Relaxed structures from a DFT study of these cases:
- bis(ethylcyclopentadienyl)ruthenium adsorbed on a full inhibitor layer of benzenethiol (bound by PhSH → C6H5S* + ½ H2; 2.8 per nm²) on bare TiN(100)
- the reaction [C6H5S]* + Ru(EtCp)2 → EtCp* + [C6H5S]Ru(EtCp) (Ru(EtCp)2 = bis(ethylcyclopentadienyl)ruthenium) at a full inhibitor layer of benzenethiol (bound by PhSH → C6H5S* + ½ H2; 2.8 per nm²) on bare TiN(100)
- bis(ethylcyclopentadienyl)ruthenium adsorbed on a full inhibitor layer of benzenethiol (bound by PhSH → C6H5S* + ½ H2; 2.8 per nm²), less one molecule per cell, on bare TiN(100)
- the reaction [C6H5S]* + Ru(EtCp)2 → EtCp* + [C6H5S]Ru(EtCp) (Ru(EtCp)2 = bis(ethylcyclopentadienyl)ruthenium) at a full inhibitor layer of benzenethiol (bound by PhSH → C6H5S* + ½ H2; 2.8 per nm²), less one molecule per cell, on bare TiN(100)

They can include metastable forms and reference structures, such as a clean host or a free molecule. Learned potentials proposed many of the starting structures, and made any amorphous part.

A slab (C31H29N80S4Ti80), relaxed in r2SCAN+rVV10 with the first 80 atoms held:
224
Lattice="13.3585 0 0 0 13.3585 0 0 0 30" pbc="T T F"
N 0 0 6
N 6.679 0 6
Ti 4.676 0.668 6
Ti 11.355 0.668 6
N 2.672 1.336 6
N 9.351 1.336 6
Ti 0.668 2.004 6
Ti 7.347 2.004 6
N 5.343 2.672 6
N 12.023 2.672 6
Ti 3.34 3.34 6
Ti 10.019 3.34 6
N 1.336 4.008 6
N 8.015 4.008 6
Ti 6.011 4.676 6
Ti 12.691 4.676 6
N 4.008 5.343 6
N 10.687 5.343 6
Ti 2.004 6.011 6
Ti 8.683 6.011 6
N 0 6.679 6
N 6.679 6.679 6
Ti 4.676 7.347 6
Ti 11.355 7.347 6
N 2.672 8.015 6
N 9.351 8.015 6
Ti 0.668 8.683 6
Ti 7.347 8.683 6
N 5.343 9.351 6
N 12.023 9.351 6
Ti 3.34 10.019 6
Ti 10.019 10.019 6
N 1.336 10.687 6
N 8.015 10.687 6
Ti 6.011 11.355 6
Ti 12.691 11.355 6
N 4.008 12.023 6
N 10.687 12.023 6
Ti 2.004 12.691 6
Ti 8.683 12.691 6
Ti 0 0 8.112
Ti 6.679 0 8.112
N 4.676 0.668 8.112
N 11.355 0.668 8.112
Ti 2.672 1.336 8.112
Ti 9.351 1.336 8.112
N 0.668 2.004 8.112
N 7.347 2.004 8.112
Ti 5.343 2.672 8.112
Ti 12.023 2.672 8.112
N 3.34 3.34 8.112
N 10.019 3.34 8.112
Ti 1.336 4.008 8.112
Ti 8.015 4.008 8.112
N 6.011 4.676 8.112
N 12.691 4.676 8.112
Ti 4.008 5.343 8.112
Ti 10.687 5.343 8.112
N 2.004 6.011 8.112
N 8.683 6.011 8.112
Ti 0 6.679 8.112
Ti 6.679 6.679 8.112
N 4.676 7.347 8.112
N 11.355 7.347 8.112
Ti 2.672 8.015 8.112
Ti 9.351 8.015 8.112
N 0.668 8.683 8.112
N 7.347 8.683 8.112
Ti 5.343 9.351 8.112
Ti 12.023 9.351 8.112
N 3.34 10.019 8.112
N 10.019 10.019 8.112
Ti 1.336 10.687 8.112
Ti 8.015 10.687 8.112
N 6.011 11.355 8.112
N 12.691 11.355 8.112
Ti 4.008 12.023 8.112
Ti 10.687 12.023 8.112
N 2.004 12.691 8.112
N 8.683 12.691 8.112
Ti 4.679 0.656 10.225
Ti 11.393 0.656 10.237
N 2.674 1.339 10.241
Ti 0.652 1.955 10.231
Ti 7.344 2.002 10.235
N 5.336 2.674 10.245
N 12.019 2.669 10.229
Ti 3.335 3.378 10.25
Ti 10.019 3.358 10.236
N 1.327 4.003 10.247
N 8.008 4.005 10.249
Ti 5.996 4.683 10.223
Ti 12.68 4.67 10.229
Ti 2.021 6.02 10.236
Ti 8.696 5.994 10.227
N -0.001 6.678 10.246
N 6.675 6.682 10.243
Ti 4.64 7.324 10.234
Ti 11.335 7.318 10.227
N 9.351 8.013 10.241
Ti 0.682 8.689 10.214
Ti 7.356 8.688 10.222
N 5.345 9.344 10.245
N 12.026 9.355 10.247
Ti 3.346 10.035 10.238
Ti 10.021 10.025 10.222
N 8.023 10.687 10.237
Ti 6.029 11.364 10.2
Ti 12.729 11.401 10.244
N 10.692 12.025 10.243
N 0.005 13.356 10.234
N 6.68 0.005 10.258
N 9.357 1.336 10.259
N 4.002 5.345 10.262
N 10.686 5.336 10.256
N 2.67 8.027 10.27
N 1.344 10.68 10.269
N 4.007 12.027 10.265
Ti 1.97 12.684 10.252
Ti 8.667 12.691 10.25
Ti 2.638 1.319 12.23
Ti 12.037 2.635 12.232
Ti 5.347 2.678 12.243
Ti 6.666 6.681 12.232
Ti 13.34 6.685 12.241
Ti 9.344 8.005 12.244
Ti 12.008 9.332 12.225
N 6.044 11.313 12.203
Ti 10.723 12.043 12.233
N 4.65 0.708 12.317
N 11.365 0.662 12.342
Ti 9.312 1.344 12.259
N 0.659 1.984 12.308
N 10.018 3.32 12.325
Ti 1.337 4.029 12.256
Ti 8.008 4.018 12.29
N 6.008 4.68 12.321
N 12.693 4.666 12.328
N 1.969 6.019 12.346
N 8.662 6.022 12.323
N 0.609 8.662 12.261
N 7.357 8.678 12.338
Ti 5.373 9.339 12.259
N 3.399 10.051 12.289
Ti 1.352 10.681 12.343
Ti 8.037 10.685 12.279
Ti 4.075 12.038 12.335
N 2.015 12.688 12.349
Ti 6.657 13.353 12.344
N 7.342 2.002 12.369
N 3.324 3.334 12.387
Ti 4.001 5.345 12.446
Ti 10.684 5.337 12.418
N 4.678 7.368 12.361
N 11.353 7.356 12.371
Ti 2.662 8.042 12.377
N 10.037 10.022 12.374
N 12.704 11.354 12.359
N 8.698 12.699 12.394
Ti 0.02 0.003 12.99
H 12.074 3.039 14.42
H 1.474 3.261 14.41
S 2.199 9.32 14.578
S 5.487 12.552 14.641
H 0.367 4.632 14.772
H 7.688 5.588 14.809
H 4.117 2.821 14.92
S 10.532 5.273 14.897
S 4.032 5.805 14.874
H 1.188 6.619 14.871
H 8.304 11.979 14.923
C 1.072 0.645 15.003
H 2.016 1.174 15.02
C 13.147 1.248 15.04
C 7.893 4.54 14.999
C 7.765 11.044 15.023
C 6.357 11.059 14.97
C 12.199 0.196 15.099
H 11.125 0.318 15.109
C 12.848 2.706 15.136
C 0.685 3.636 15.076
C 9.223 4.12 15.112
H 4.591 9.828 15.145
C 5.677 9.84 15.147
H 12.441 11.346 15.141
H 1.707 11.871 15.06
C 12.888 12.328 15.118
C 0.912 12.6 15.059
H 5.84 4.077 15.214
C 6.837 3.67 15.271
C 8.454 9.86 15.304
C 6.378 8.666 15.43
H 9.537 9.88 15.376
C 9.444 2.776 15.474
C 7.768 8.668 15.518
C 7.07 2.359 15.646
H 10.454 2.426 15.609
C 0.638 7.259 15.559
H 5.814 7.751 15.589
C 0.971 8.618 15.622
C 8.387 1.915 15.736
H 8.315 7.761 15.752
H 6.25 1.691 15.876
C 3.771 3.195 15.879
H 8.591 0.896 16.049
H 1.17 3.723 16.046
H 12.337 2.894 16.087
C 3.61 4.576 16.061
H 12.838 5.67 16.417
C 13.078 6.723 16.454
C 0.369 9.413 16.606
H 3.649 1.238 16.74
H 0.66 10.45 16.703
C 3.487 2.299 16.9
C 3.123 5.023 17.299
C 12.456 7.526 17.401
H 2.981 6.086 17.451
C 12.791 8.873 17.477
C 2.997 2.754 18.119
H 11.73 7.098 18.081
H 12.338 9.507 18.232
C 2.813 4.122 18.307
H 2.77 2.054 18.913
H 2.428 4.493 19.25

A molecule (C13H14RuS), relaxed in r2SCAN+rVV10:
29
C13H14RuS
S 1.719 -2.741 0.658
C 1.803 -1.541 -0.616
C 1.63 -1.855 -1.989
C 1.531 -0.857 -2.926
C 1.56 0.5 -2.546
C 1.711 0.838 -1.223
C 1.831 -0.164 -0.237
H 1.578 -2.898 -2.278
H 1.413 -1.116 -3.971
H 1.474 1.273 -3.3
H 1.763 1.878 -0.925
H 2.181 0.1 0.759
Ru 0.072 -1.177 0.839
C -1.208 -0.121 2.19
C -1.487 0.374 0.88
C -1.361 1.78 0.389
C -0.446 2.655 1.235
C -1.874 -0.749 0.087
C -1.892 -1.925 0.921
C -1.485 -1.534 2.234
H -0.845 0.469 3.018
H -1.005 1.754 -0.646
H -2.362 2.228 0.354
H -0.338 3.645 0.792
H 0.546 2.208 1.322
H -0.841 2.787 2.243
H -2.105 -0.718 -0.968
H -2.158 -2.921 0.603
H -1.404 -2.172 3.1

A slab (C38H38N80RuS4Ti80), relaxed in r2SCAN+rVV10 with the first 80 atoms held:
241
Lattice="13.3585 0 0 0 13.3585 0 0 0 27.5" pbc="T T F"
N 0 0 6
N 6.679 0 6
Ti 4.676 0.668 6
Ti 11.355 0.668 6
N 2.672 1.336 6
N 9.351 1.336 6
Ti 0.668 2.004 6
Ti 7.347 2.004 6
N 5.343 2.672 6
N 12.023 2.672 6
Ti 3.34 3.34 6
Ti 10.019 3.34 6
N 1.336 4.008 6
N 8.015 4.008 6
Ti 6.011 4.676 6
Ti 12.691 4.676 6
N 4.008 5.343 6
N 10.687 5.343 6
Ti 2.004 6.011 6
Ti 8.683 6.011 6
N 0 6.679 6
N 6.679 6.679 6
Ti 4.676 7.347 6
Ti 11.355 7.347 6
N 2.672 8.015 6
N 9.351 8.015 6
Ti 0.668 8.683 6
Ti 7.347 8.683 6
N 5.343 9.351 6
N 12.023 9.351 6
Ti 3.34 10.019 6
Ti 10.019 10.019 6
N 1.336 10.687 6
N 8.015 10.687 6
Ti 6.011 11.355 6
Ti 12.691 11.355 6
N 4.008 12.023 6
N 10.687 12.023 6
Ti 2.004 12.691 6
Ti 8.683 12.691 6
Ti 0 0 8.112
Ti 6.679 0 8.112
N 4.676 0.668 8.112
N 11.355 0.668 8.112
Ti 2.672 1.336 8.112
Ti 9.351 1.336 8.112
N 0.668 2.004 8.112
N 7.347 2.004 8.112
Ti 5.343 2.672 8.112
Ti 12.023 2.672 8.112
N 3.34 3.34 8.112
N 10.019 3.34 8.112
Ti 1.336 4.008 8.112
Ti 8.015 4.008 8.112
N 6.011 4.676 8.112
N 12.691 4.676 8.112
Ti 4.008 5.343 8.112
Ti 10.687 5.343 8.112
N 2.004 6.011 8.112
N 8.683 6.011 8.112
Ti 0 6.679 8.112
Ti 6.679 6.679 8.112
N 4.676 7.347 8.112
N 11.355 7.347 8.112
Ti 2.672 8.015 8.112
Ti 9.351 8.015 8.112
N 0.668 8.683 8.112
N 7.347 8.683 8.112
Ti 5.343 9.351 8.112
Ti 12.023 9.351 8.112
N 3.34 10.019 8.112
N 10.019 10.019 8.112
Ti 1.336 10.687 8.112
Ti 8.015 10.687 8.112
N 6.011 11.355 8.112
N 12.691 11.355 8.112
Ti 4.008 12.023 8.112
Ti 10.687 12.023 8.112
N 2.004 12.691 8.112
N 8.683 12.691 8.112
N 0.001 0.002 10.247
Ti 4.674 0.66 10.226
Ti 11.345 0.665 10.24
Ti 0.676 2.012 10.222
Ti 7.353 1.996 10.232
N 5.343 2.672 10.243
N 12.02 2.668 10.244
Ti 3.34 3.372 10.228
Ti 10.018 3.358 10.22
N 1.329 4.01 10.244
N 8.008 4.006 10.245
Ti 5.999 4.684 10.221
Ti 12.675 4.677 10.229
Ti 2.012 5.995 10.222
Ti 8.699 5.995 10.228
N 0.002 6.685 10.249
N 6.682 6.681 10.241
Ti 4.663 7.327 10.228
Ti 11.345 7.333 10.23
N 2.67 8.019 10.248
N 9.354 8.014 10.244
Ti 0.674 8.715 10.234
Ti 7.354 8.688 10.219
N 5.34 9.344 10.24
N 12.026 9.346 10.249
Ti 3.34 10.042 10.232
Ti 10.034 10.023 10.241
N 8.021 10.683 10.242
Ti 12.709 11.346 10.232
Ti 6.014 11.36 10.203
Ti 2.004 12.662 10.24
N 6.676 0.001 10.262
N 2.673 1.338 10.251
N 9.348 1.335 10.255
N 4.006 5.347 10.25
N 10.688 5.343 10.256
N 1.342 10.688 10.259
N 4.012 12.027 10.26
N 10.688 12.023 10.255
Ti 8.664 12.683 10.25
Ti 0.004 0.002 12.245
Ti 5.35 2.682 12.236
Ti 12.024 2.673 12.242
Ti 6.676 6.683 12.23
Ti 13.346 6.68 12.237
Ti 2.669 8.016 12.247
Ti 9.356 8.005 12.243
N 6.037 11.309 12.196
N 4.658 0.713 12.31
Ti 2.665 1.349 12.259
Ti 9.329 1.339 12.271
N 0.667 2.006 12.339
N 3.341 3.342 12.308
N 10.015 3.322 12.288
Ti 1.328 4.01 12.283
Ti 8.007 4.009 12.282
N 6.014 4.681 12.328
N 12.695 4.677 12.336
N 1.979 6.026 12.318
N 8.666 6.021 12.343
N 0.677 8.674 12.343
N 7.35 8.674 12.332
Ti 5.353 9.336 12.263
Ti 12.041 9.346 12.276
N 3.369 10.015 12.319
Ti 8.021 10.666 12.278
N 12.686 11.365 12.348
Ti 4.034 12.042 12.342
Ti 10.68 12.029 12.259
Ti 6.65 13.347 12.339
N 11.357 0.671 12.4
N 7.337 2.002 12.362
Ti 10.68 5.333 12.408
Ti 4.005 5.354 12.406
N 11.354 7.345 12.368
N 4.676 7.353 12.365
N 10.028 10.016 12.39
Ti 1.359 10.699 12.438
N 2.017 12.708 12.38
N 8.68 12.69 12.403
H 12.103 9.922 14.626
S 5.337 12.488 14.62
S 10.548 4.988 14.877
H 0.954 5.279 14.95
S 3.826 5.364 14.879
H 7.695 5.405 14.912
S 1.566 10.682 14.868
C 6.095 10.938 14.926
H 8.092 11.743 14.91
C 9.198 3.877 15.036
C 1.313 4.26 15.047
C 7.876 4.343 15.044
H 4.252 9.824 15.029
C 7.498 10.84 15.002
H 10.349 13.162 15.013
C 2.696 4.026 15.079
C 5.338 9.758 15.06
C 12.636 9.128 15.158
H 10.421 2.113 15.301
H 4.196 2.489 15.301
C 9.407 2.5 15.27
C 3.134 2.702 15.279
C 0.406 3.221 15.274
H 12.704 3.461 15.281
C 8.115 9.625 15.308
C 6.813 3.494 15.365
H 5.818 3.926 15.412
H 10.884 7.913 15.449
C 5.971 8.545 15.354
C 0.641 9.304 15.444
H 9.194 9.603 15.425
H 12.967 12.575 15.39
C 2.225 1.669 15.489
C 0.854 1.93 15.51
H 5.361 7.658 15.498
C 7.355 8.475 15.499
C 8.343 1.666 15.59
H 2.592 0.662 15.67
H 0.144 1.145 15.739
C 7.042 2.161 15.657
C 11.935 8.048 15.682
H 8.535 0.63 15.841
H 7.838 7.542 15.767
C 10.758 12.554 15.811
H 6.23 1.5 15.936
C 12.143 12.282 16.021
C 1.272 8.364 16.267
C 12.572 7.127 16.509
H 2.325 8.485 16.491
C 0.564 7.293 16.797
H 12.019 6.288 16.91
C 10.026 11.901 16.856
H 8.956 11.908 16.996
H 11.618 2.877 17.16
C 12.262 11.455 17.176
H 1.077 6.577 17.429
H 13.189 11.07 17.57
C 10.953 11.199 17.691
Ru 11.364 13.352 17.764
C 11.56 2.17 17.974
H 0.346 1.657 18.36
H 9.363 2.045 18.352
H 10.221 9.344 18.385
C 12.664 1.536 18.619
C 10.362 1.738 18.619
C 10.59 10.284 18.817
H 12.545 9.45 19.237
H 8.366 12.776 19.216
H 9.747 10.71 19.37
C 12.142 0.713 19.661
C 10.714 0.833 19.672
C 11.745 9.978 19.76
H 7.892 0.958 19.928
C 8.368 13.357 20.14
H 12.163 10.898 20.173
H 12.723 0.1 20.334
H 11.417 9.347 20.586
C 9.79 0.187 20.655
H 7.752 12.839 20.876
H 10.213 12.581 20.953
H 9.765 0.799 21.565

A slab (C38H38N80RuS4Ti80), relaxed in r2SCAN+rVV10 with the first 80 atoms held:
241
Lattice="13.3585 0 0 0 13.3585 0 0 0 27.5" pbc="T T F"
N 0 0 6
N 6.679 0 6
Ti 4.676 0.668 6
Ti 11.355 0.668 6
N 2.672 1.336 6
N 9.351 1.336 6
Ti 0.668 2.004 6
Ti 7.347 2.004 6
N 5.343 2.672 6
N 12.023 2.672 6
Ti 3.34 3.34 6
Ti 10.019 3.34 6
N 1.336 4.008 6
N 8.015 4.008 6
Ti 6.011 4.676 6
Ti 12.691 4.676 6
N 4.008 5.343 6
N 10.687 5.343 6
Ti 2.004 6.011 6
Ti 8.683 6.011 6
N 0 6.679 6
N 6.679 6.679 6
Ti 4.676 7.347 6
Ti 11.355 7.347 6
N 2.672 8.015 6
N 9.351 8.015 6
Ti 0.668 8.683 6
Ti 7.347 8.683 6
N 5.343 9.351 6
N 12.023 9.351 6
Ti 3.34 10.019 6
Ti 10.019 10.019 6
N 1.336 10.687 6
N 8.015 10.687 6
Ti 6.011 11.355 6
Ti 12.691 11.355 6
N 4.008 12.023 6
N 10.687 12.023 6
Ti 2.004 12.691 6
Ti 8.683 12.691 6
Ti 0 0 8.112
Ti 6.679 0 8.112
N 4.676 0.668 8.112
N 11.355 0.668 8.112
Ti 2.672 1.336 8.112
Ti 9.351 1.336 8.112
N 0.668 2.004 8.112
N 7.347 2.004 8.112
Ti 5.343 2.672 8.112
Ti 12.023 2.672 8.112
N 3.34 3.34 8.112
N 10.019 3.34 8.112
Ti 1.336 4.008 8.112
Ti 8.015 4.008 8.112
N 6.011 4.676 8.112
N 12.691 4.676 8.112
Ti 4.008 5.343 8.112
Ti 10.687 5.343 8.112
N 2.004 6.011 8.112
N 8.683 6.011 8.112
Ti 0 6.679 8.112
Ti 6.679 6.679 8.112
N 4.676 7.347 8.112
N 11.355 7.347 8.112
Ti 2.672 8.015 8.112
Ti 9.351 8.015 8.112
N 0.668 8.683 8.112
N 7.347 8.683 8.112
Ti 5.343 9.351 8.112
Ti 12.023 9.351 8.112
N 3.34 10.019 8.112
N 10.019 10.019 8.112
Ti 1.336 10.687 8.112
Ti 8.015 10.687 8.112
N 6.011 11.355 8.112
N 12.691 11.355 8.112
Ti 4.008 12.023 8.112
Ti 10.687 12.023 8.112
N 2.004 12.691 8.112
N 8.683 12.691 8.112
Ti 4.674 0.658 10.228
Ti 0.664 2.01 10.236
Ti 7.35 1.992 10.233
N 5.343 2.671 10.24
Ti 10.019 3.339 10.202
Ti 3.341 3.366 10.224
N 1.331 4.009 10.245
N 8.006 4.005 10.242
Ti 5.993 4.685 10.22
Ti 12.677 4.669 10.227
Ti 2.018 6.001 10.219
Ti 8.697 5.996 10.244
N 0.006 6.685 10.248
N 6.683 6.678 10.244
Ti 4.667 7.325 10.231
Ti 11.353 7.345 10.226
N 2.672 8.021 10.249
N 9.355 8.011 10.245
Ti 0.673 8.719 10.234
Ti 7.352 8.683 10.217
N 5.34 9.343 10.239
N 12.028 9.351 10.25
Ti 3.339 10.038 10.234
Ti 10.034 10.019 10.241
N 8.021 10.681 10.241
Ti 12.707 11.349 10.232
Ti 6.014 11.357 10.201
Ti 2.006 12.669 10.239
Ti 8.665 12.684 10.249
N 13.357 0.005 10.255
Ti 11.346 0.681 10.256
N 2.669 1.338 10.253
N 9.345 1.329 10.251
N 12.019 2.672 10.262
N 4.005 5.346 10.251
N 10.689 5.342 10.253
N 1.342 10.692 10.258
N 4.011 12.025 10.261
N 10.688 12.026 10.257
N 6.675 13.356 10.262
Ti 5.344 2.679 12.232
N 9.972 3.316 12.204
Ti 6.683 6.678 12.24
Ti 13.356 6.683 12.237
Ti 2.665 8.018 12.246
Ti 9.36 8 12.242
N 6.037 11.302 12.197
Ti 13.352 0.016 12.258
N 4.662 0.706 12.316
Ti 2.669 1.34 12.273
Ti 9.319 1.329 12.287
Ti 12.002 2.707 12.325
N 3.339 3.345 12.292
Ti 1.337 4.001 12.269
Ti 8.008 4.009 12.273
N 6.016 4.676 12.338
N 12.725 4.697 12.307
Ti 10.697 5.335 12.341
N 1.983 6.024 12.319
N 0.681 8.679 12.348
N 7.351 8.67 12.328
Ti 5.349 9.331 12.263
Ti 12.045 9.347 12.284
N 3.363 10.014 12.33
Ti 8.02 10.659 12.269
N 12.68 11.368 12.333
Ti 4.045 12.04 12.337
Ti 10.678 12.03 12.259
Ti 6.653 13.337 12.341
N 11.35 0.672 12.41
N 0.661 2.014 12.362
N 7.329 2 12.352
Ti 4.004 5.358 12.411
N 8.682 6.015 12.393
N 4.676 7.348 12.369
N 11.36 7.339 12.368
N 10.028 10.013 12.393
Ti 1.37 10.72 12.431
N 2.019 12.713 12.366
N 8.677 12.68 12.409
S 11.107 4.142 14.634
S 5.43 12.473 14.64
H 12.026 10.166 14.761
S 3.804 5.342 14.89
S 1.481 10.918 14.855
C 6.092 10.883 14.941
H 4.619 2.609 14.999
C 9.556 3.405 14.954
H 8.46 5.253 14.978
C 5.243 9.763 15.043
H 4.168 9.917 14.99
C 7.479 10.673 15.048
H 8.144 11.527 14.992
H 10.355 1.411 15.053
C 9.45 2.008 15.083
C 3.543 2.619 15.126
C 2.88 3.857 15.114
C 8.384 4.176 15.062
C 12.597 9.313 15.127
H 9.834 12.565 15.216
H 12.305 0.226 15.304
H 3.399 0.488 15.344
C 2.857 1.427 15.314
C 1.485 3.847 15.273
H 0.94 4.786 15.271
H 10.889 8.023 15.317
C 5.769 8.499 15.323
C 7.991 9.405 15.327
C 0.62 9.464 15.339
C 8.228 1.424 15.403
C 7.164 3.575 15.385
H 5.092 7.658 15.441
H 9.064 9.289 15.44
C 1.479 1.441 15.529
C 0.802 2.649 15.512
H 6.278 4.197 15.495
C 11.955 8.133 15.487
C 7.141 8.315 15.48
H 8.163 0.357 15.572
C 7.09 2.2 15.575
H 0.967 0.505 15.711
H 13.09 2.681 15.672
H 7.537 7.337 15.73
H 6.165 1.717 15.862
C 1.321 8.412 15.935
C 10.606 12.268 15.911
C 11.925 12.813 15.958
C 12.666 7.084 16.066
H 2.385 8.518 16.115
H 12.158 6.167 16.336
C 0.671 7.239 16.296
H 1.243 6.443 16.758
C 10.505 11.268 16.93
C 12.635 12.145 16.999
H 9.633 10.676 17.156
H 0.306 12.308 17.275
C 11.769 11.18 17.598
H 7.747 12.258 17.741
H 8.765 1.822 17.83
H 11.286 2.745 17.859
Ru 10.94 13.185 17.873
H 6.899 0.384 18.176
H 12.706 9.375 18.153
C 9.563 1.442 18.445
C 10.902 1.935 18.462
C 12.164 10.192 18.648
C 7.252 12.784 18.561
H 10.318 9.057 18.781
H 6.376 12.206 18.859
H 12.88 10.665 19.326
C 9.452 0.374 19.389
C 11.632 1.179 19.427
C 10.993 9.618 19.432
H 12.672 1.313 19.685
C 8.21 12.972 19.733
H 10.416 10.414 19.907
C 10.74 0.22 19.998
H 8.497 11.998 20.139
H 11.341 8.935 20.207
H 7.69 0.139 20.544
H 10.989 12.86 20.765

A slab (C24H20N80S4Ti80), relaxed in r2SCAN+rVV10 with the first 80 atoms held:
208
Lattice="13.3585 0 0 0 13.3585 0 0 0 25" pbc="T T F"
N 0 0 6
N 6.679 0 6
Ti 4.676 0.668 6
Ti 11.355 0.668 6
N 2.672 1.336 6
N 9.351 1.336 6
Ti 0.668 2.004 6
Ti 7.347 2.004 6
N 5.343 2.672 6
N 12.023 2.672 6
Ti 3.34 3.34 6
Ti 10.019 3.34 6
N 1.336 4.008 6
N 8.015 4.008 6
Ti 6.011 4.676 6
Ti 12.691 4.676 6
N 4.008 5.343 6
N 10.687 5.343 6
Ti 2.004 6.011 6
Ti 8.683 6.011 6
N 0 6.679 6
N 6.679 6.679 6
Ti 4.676 7.347 6
Ti 11.355 7.347 6
N 2.672 8.015 6
N 9.351 8.015 6
Ti 0.668 8.683 6
Ti 7.347 8.683 6
N 5.343 9.351 6
N 12.023 9.351 6
Ti 3.34 10.019 6
Ti 10.019 10.019 6
N 1.336 10.687 6
N 8.015 10.687 6
Ti 6.011 11.355 6
Ti 12.691 11.355 6
N 4.008 12.023 6
N 10.687 12.023 6
Ti 2.004 12.691 6
Ti 8.683 12.691 6
Ti 0 0 8.112
Ti 6.679 0 8.112
N 4.676 0.668 8.112
N 11.355 0.668 8.112
Ti 2.672 1.336 8.112
Ti 9.351 1.336 8.112
N 0.668 2.004 8.112
N 7.347 2.004 8.112
Ti 5.343 2.672 8.112
Ti 12.023 2.672 8.112
N 3.34 3.34 8.112
N 10.019 3.34 8.112
Ti 1.336 4.008 8.112
Ti 8.015 4.008 8.112
N 6.011 4.676 8.112
N 12.691 4.676 8.112
Ti 4.008 5.343 8.112
Ti 10.687 5.343 8.112
N 2.004 6.011 8.112
N 8.683 6.011 8.112
Ti 0 6.679 8.112
Ti 6.679 6.679 8.112
N 4.676 7.347 8.112
N 11.355 7.347 8.112
Ti 2.672 8.015 8.112
Ti 9.351 8.015 8.112
N 0.668 8.683 8.112
N 7.347 8.683 8.112
Ti 5.343 9.351 8.112
Ti 12.023 9.351 8.112
N 3.34 10.019 8.112
N 10.019 10.019 8.112
Ti 1.336 10.687 8.112
Ti 8.015 10.687 8.112
N 6.011 11.355 8.112
N 12.691 11.355 8.112
Ti 4.008 12.023 8.112
Ti 10.687 12.023 8.112
N 2.004 12.691 8.112
N 8.683 12.691 8.112
Ti 4.676 0.658 10.227
N 9.346 1.328 10.25
Ti 0.662 2.01 10.236
Ti 7.35 1.994 10.232
N 5.344 2.671 10.239
Ti 10.021 3.34 10.2
Ti 3.342 3.367 10.22
N 1.331 4.01 10.248
N 8.007 4.004 10.243
Ti 5.994 4.686 10.219
Ti 12.68 4.671 10.23
Ti 2.017 6.005 10.227
Ti 8.697 5.995 10.243
N 6.683 6.678 10.245
Ti 4.665 7.325 10.236
Ti 11.357 7.342 10.228
N 9.355 8.009 10.245
Ti 0.674 8.716 10.237
Ti 7.348 8.684 10.218
N 5.338 9.342 10.242
N 12.027 9.35 10.248
Ti 3.338 10.037 10.244
Ti 10.031 10.015 10.235
N 8.02 10.68 10.238
Ti 12.708 11.349 10.226
Ti 6.013 11.356 10.202
N 10.687 12.026 10.249
Ti 2.007 12.674 10.233
Ti 8.66 12.683 10.24
N -0.001 0.006 10.255
Ti 11.351 0.684 10.251
N 2.67 1.34 10.252
N 12.02 2.674 10.262
N 4.005 5.347 10.254
N 10.689 5.341 10.253
N 0.007 6.685 10.251
N 2.672 8.022 10.253
N 1.343 10.694 10.261
N 4.011 12.025 10.263
N 6.674 13.357 10.259
Ti 5.346 2.679 12.23
N 9.968 3.31 12.204
Ti 6.684 6.674 12.239
Ti 9.358 8.002 12.241
N 6.037 11.301 12.196
Ti 10.678 12.028 12.237
Ti 13.348 0.018 12.263
N 4.663 0.707 12.311
Ti 2.672 1.342 12.273
Ti 9.328 1.323 12.277
Ti 12.003 2.707 12.329
N 3.341 3.344 12.284
Ti 1.337 4 12.271
Ti 8.009 3.998 12.273
N 6.022 4.673 12.332
N 12.727 4.698 12.307
Ti 10.693 5.333 12.339
N 1.989 6.024 12.335
Ti 13.355 6.686 12.255
Ti 2.662 8.023 12.257
N 0.677 8.684 12.344
N 7.352 8.671 12.332
Ti 5.352 9.332 12.268
Ti 12.044 9.349 12.28
Ti 8.021 10.662 12.267
N 12.67 11.365 12.316
Ti 4.049 12.04 12.338
N 2.023 12.723 12.34
Ti 6.656 13.344 12.342
N 11.349 0.668 12.412
N 0.663 2.016 12.363
N 7.333 1.995 12.364
Ti 4.003 5.348 12.417
N 8.681 6.012 12.394
N 4.677 7.346 12.38
N 11.356 7.338 12.36
N 3.353 10.02 12.364
N 10.027 10.015 12.388
Ti 1.372 10.741 12.419
N 8.679 12.68 12.397
S 11.133 4.119 14.607
S 5.482 12.517 14.628
S 1.295 11.229 14.849
H 8.454 5.15 14.923
S 3.893 5.164 14.893
C 6.188 10.948 14.938
H 4.562 2.353 14.992
C 9.617 3.343 14.995
C 5.364 9.81 15.045
H 4.288 9.947 14.987
H 11.892 10.283 14.966
H 8.23 11.637 14.985
C 3.486 2.439 15.109
C 2.899 3.719 15.101
C 8.42 4.076 15.071
C 12.558 9.439 15.132
C 7.581 10.77 15.051
H 10.489 1.381 15.174
C 9.569 1.955 15.22
H 10.984 7.975 15.23
C 0.586 9.672 15.226
H 3.209 0.323 15.342
C 2.723 1.293 15.312
C 1.509 3.789 15.27
H 1.015 4.754 15.264
C 12.052 8.155 15.303
C 5.912 8.558 15.335
C 7.227 3.453 15.448
C 8.114 9.515 15.353
C 0.757 2.642 15.535
H 6.319 4.045 15.527
H 5.252 7.704 15.454
C 7.287 8.407 15.506
C 1.421 8.598 15.55
H 9.187 9.422 15.49
C 8.374 1.349 15.598
C 1.352 1.393 15.552
C 12.902 7.083 15.576
C 7.206 2.093 15.729
H 13.054 2.747 15.713
H 12.487 6.094 15.729
C 0.907 7.323 15.724
H 2.485 8.775 15.667
H 8.355 0.288 15.816
H 0.776 0.498 15.756
H 7.702 7.441 15.768
H 6.296 1.602 16.046
H 1.593 6.524 15.976
